Relaxed structures from a DFT study of La on Nb's site in Nb (Im-3m)

They can include metastable forms and reference structures, such as a clean host or a free molecule. Learned potentials proposed many of the starting structures, and made any amorphous part.

A periodic cell (LaNb215), relaxed in r2SCAN:
216
Lattice="-9.9131 9.9131 9.9131 9.9131 -9.9131 9.9131 9.9131 9.9131 -9.9131" pbc="T T T"
Nb 8.203 8.203 -8.203
Nb 6.595 6.595 -6.595
Nb 9.913 6.599 -6.599
Nb 6.599 9.913 -6.599
Nb 4.957 4.957 -4.957
Nb 8.264 4.953 -4.953
Nb 11.563 4.953 -4.953
Nb 4.953 8.264 -4.953
Nb 4.953 11.563 -4.953
Nb 8.258 8.258 -4.937
Nb 3.318 3.318 -3.318
Nb 6.616 3.302 -3.302
Nb 9.913 3.303 -3.303
Nb 13.211 3.302 -3.302
Nb 3.302 6.616 -3.302
Nb 6.611 6.611 -3.297
Nb 9.913 6.606 -3.297
Nb 3.303 9.913 -3.303
Nb 6.606 9.913 -3.297
Nb 3.302 13.211 -3.302
Nb 1.71 1.71 -1.71
Nb 4.976 1.655 -1.655
Nb 8.265 1.652 -1.652
Nb 11.561 1.652 -1.652
Nb 14.85 1.655 -1.655
Nb 1.655 4.976 -1.655
Nb 8.263 4.957 -1.65
Nb 11.563 4.957 -1.65
Nb 1.652 8.265 -1.652
Nb 4.957 8.263 -1.65
Nb 1.652 11.561 -1.652
Nb 4.957 11.563 -1.65
Nb 1.655 14.85 -1.655
Nb 4.96 4.96 -1.649
Nb 8.261 8.261 -1.648
La 0 0 0
Nb 3.358 0 0
Nb 6.62 0 0
Nb 9.913 0 0
Nb 13.206 0 0
Nb 16.469 0 0
Nb 3.315 3.315 0
Nb 6.616 3.307 0
Nb 9.913 3.307 0
Nb 13.21 3.307 0
Nb 0 3.358 0
Nb 0 6.62 0
Nb 3.307 6.616 0
Nb 6.61 6.61 0
Nb 9.913 6.606 0
Nb 0 9.913 0
Nb 3.307 9.913 0
Nb 6.606 9.913 0
Nb 0 13.206 0
Nb 3.307 13.21 0
Nb 0 16.469 0
Nb 4.96 4.96 1.649
Nb 8.261 8.261 1.648
Nb 1.71 -1.71 1.71
Nb 4.976 -1.655 1.655
Nb 8.265 -1.652 1.652
Nb 11.561 -1.652 1.652
Nb 14.85 -1.655 1.655
Nb -1.71 1.71 1.71
Nb 1.71 1.71 1.71
Nb 4.976 1.655 1.655
Nb 8.265 1.652 1.652
Nb 11.561 1.652 1.652
Nb 14.85 1.655 1.655
Nb -1.655 4.976 1.655
Nb 1.655 4.976 1.655
Nb 8.263 4.957 1.65
Nb 11.563 4.957 1.65
Nb -1.652 8.265 1.652
Nb 1.652 8.265 1.652
Nb 4.957 8.263 1.65
Nb -1.652 11.561 1.652
Nb 1.652 11.561 1.652
Nb 4.957 11.563 1.65
Nb -1.655 14.85 1.655
Nb 1.655 14.85 1.655
Nb 3.318 -3.318 3.318
Nb 6.616 -3.302 3.302
Nb 9.913 -3.303 3.303
Nb 13.211 -3.302 3.302
Nb 3.315 0 3.315
Nb 6.616 0 3.307
Nb 9.913 0 3.307
Nb 13.21 0 3.307
Nb -3.318 3.318 3.318
Nb 0 3.315 3.315
Nb 3.318 3.318 3.318
Nb 6.616 3.302 3.302
Nb 9.913 3.303 3.303
Nb 13.211 3.302 3.302
Nb -3.302 6.616 3.302
Nb 0 6.616 3.307
Nb 3.302 6.616 3.302
Nb 6.611 6.611 3.297
Nb 9.913 6.606 3.297
Nb -3.303 9.913 3.303
Nb 0 9.913 3.307
Nb 3.303 9.913 3.303
Nb 6.606 9.913 3.297
Nb -3.302 13.211 3.302
Nb 0 13.21 3.307
Nb 3.302 13.211 3.302
Nb 0 0 3.358
Nb 8.258 8.258 4.937
Nb 4.957 -4.957 4.957
Nb 8.264 -4.953 4.953
Nb 11.563 -4.953 4.953
Nb 1.655 -1.655 4.976
Nb 8.263 -1.65 4.957
Nb 11.563 -1.65 4.957
Nb 4.96 -1.649 4.96
Nb 4.96 1.649 4.96
Nb -1.655 1.655 4.976
Nb 1.655 1.655 4.976
Nb 8.263 1.65 4.957
Nb 11.563 1.65 4.957
Nb -4.957 4.957 4.957
Nb -1.649 4.96 4.96
Nb 1.649 4.96 4.96
Nb 4.957 4.957 4.957
Nb 8.264 4.953 4.953
Nb 11.563 4.953 4.953
Nb -4.953 8.264 4.953
Nb -1.65 8.263 4.957
Nb 1.65 8.263 4.957
Nb 4.953 8.264 4.953
Nb -4.953 11.563 4.953
Nb -1.65 11.563 4.957
Nb 1.65 11.563 4.957
Nb 4.953 11.563 4.953
Nb 6.595 -6.595 6.595
Nb 9.913 -6.599 6.599
Nb 3.302 -3.302 6.616
Nb 6.611 -3.297 6.611
Nb 9.913 -3.297 6.606
Nb 0 0 6.62
Nb 3.307 0 6.616
Nb 6.61 0 6.61
Nb 9.913 0 6.606
Nb -3.302 3.302 6.616
Nb 0 3.307 6.616
Nb 3.302 3.302 6.616
Nb 6.611 3.297 6.611
Nb 9.913 3.297 6.606
Nb -6.595 6.595 6.595
Nb -3.297 6.611 6.611
Nb 0 6.61 6.61
Nb 3.297 6.611 6.611
Nb 6.595 6.595 6.595
Nb 9.913 6.599 6.599
Nb -6.599 9.913 6.599
Nb -3.297 9.913 6.606
Nb 0 9.913 6.606
Nb 3.297 9.913 6.606
Nb 6.599 9.913 6.599
Nb 8.203 -8.203 8.203
Nb -8.203 8.203 8.203
Nb 8.203 8.203 8.203
Nb 4.953 -4.953 8.264
Nb 8.258 -4.937 8.258
Nb 1.652 -1.652 8.265
Nb 4.957 -1.65 8.263
Nb 8.261 -1.648 8.261
Nb 8.261 1.648 8.261
Nb -1.652 1.652 8.265
Nb 1.652 1.652 8.265
Nb 4.957 1.65 8.263
Nb 8.258 4.937 8.258
Nb -4.953 4.953 8.264
Nb -1.65 4.957 8.263
Nb 1.65 4.957 8.263
Nb 4.953 4.953 8.264
Nb -4.937 8.258 8.258
Nb -1.648 8.261 8.261
Nb 1.648 8.261 8.261
Nb 4.937 8.258 8.258
Nb 6.599 -6.599 9.913
Nb 3.303 -3.303 9.913
Nb 6.606 -3.297 9.913
Nb 0 0 9.913
Nb 3.307 0 9.913
Nb 6.606 0 9.913
Nb -3.303 3.303 9.913
Nb 0 3.307 9.913
Nb 3.303 3.303 9.913
Nb 6.606 3.297 9.913
Nb -6.599 6.599 9.913
Nb -3.297 6.606 9.913
Nb 0 6.606 9.913
Nb 3.297 6.606 9.913
Nb 6.599 6.599 9.913
Nb 4.953 -4.953 11.563
Nb 1.652 -1.652 11.561
Nb 4.957 -1.65 11.563
Nb -1.652 1.652 11.561
Nb 1.652 1.652 11.561
Nb 4.957 1.65 11.563
Nb -4.953 4.953 11.563
Nb -1.65 4.957 11.563
Nb 1.65 4.957 11.563
Nb 4.953 4.953 11.563
Nb 3.302 -3.302 13.211
Nb 0 0 13.206
Nb 3.307 0 13.21
Nb -3.302 3.302 13.211
Nb 0 3.307 13.21
Nb 3.302 3.302 13.211
Nb 1.655 -1.655 14.85
Nb -1.655 1.655 14.85
Nb 1.655 1.655 14.85
Nb 0 0 16.469
